Relaxed point defects in MgAuCd2 (I4/mmm)

Each is one defect in a periodic cell, named by the atoms that it adds and removes. Nearby atoms may have rearranged, and its site needn't be the most stable one. Unless it was free, the lattice is the bulk crystal's, which may come from another functional.

One Mg vacancy (Au12Cd24Mg11), relaxed in r2SCAN:
47
Lattice="-6.3473 -6.3473 -4.2701 6.3473 -6.3473 -4.2701 4.2315 -4.2315 8.5401" pbc="T T T"
Cd 0.001 -10.646 -6.626
Mg 2.05 -10.645 -4.341
Au 4.123 -8.574 -4.275
Au -0.003 -8.494 -4.28
Mg -2.016 -6.348 -4.266
Cd 4.277 -6.357 -2.367
Cd 6.357 -8.409 -2.33
Cd -4.265 -6.361 -2.333
Cd 2.097 -12.685 -2.156
Cd 4.224 -10.585 -2.153
Cd -0.014 -10.596 -2.133
Cd -2.107 -8.484 -2.11
Cd 2.094 -8.472 -2.128
Cd -0.002 -6.379 -2.082
Cd -2.096 -4.246 -2.126
Cd 2.098 -4.243 -2.135
Mg 4.278 -8.402 -0.08
Au 6.362 -6.373 -0.131
Mg 4.293 -4.307 -0.07
Mg 4.22 -12.632 -0.016
Au 2.092 -10.56 0.001
Au 6.363 -10.535 -0.016
Au -2.132 -6.392 0.016
Au 2.14 -6.366 -0.001
Mg 0.012 -4.294 0.016
Au 2.226 -2.226 0.011
Mg -0.061 -12.619 0.07
Au -2.131 -10.553 0.131
Mg -0.047 -8.524 0.08
Cd 2.133 -12.684 2.135
Cd 6.328 -12.681 2.126
Cd 4.233 -10.548 2.082
Cd 2.138 -8.454 2.128
Cd 6.338 -8.443 2.11
Cd 4.246 -6.33 2.133
Cd 0.007 -6.341 2.153
Cd 2.134 -4.241 2.156
Cd 8.497 -10.565 2.333
Cd -2.126 -8.517 2.33
Cd -0.045 -10.57 2.367
Mg 6.248 -10.578 4.266
Au 0.109 -8.352 4.275
Au 4.234 -8.433 4.28
Au 8.353 -8.353 4.259
Mg 2.182 -6.281 4.341
Mg 2.116 -2.116 4.27
Cd 4.231 -6.28 6.626
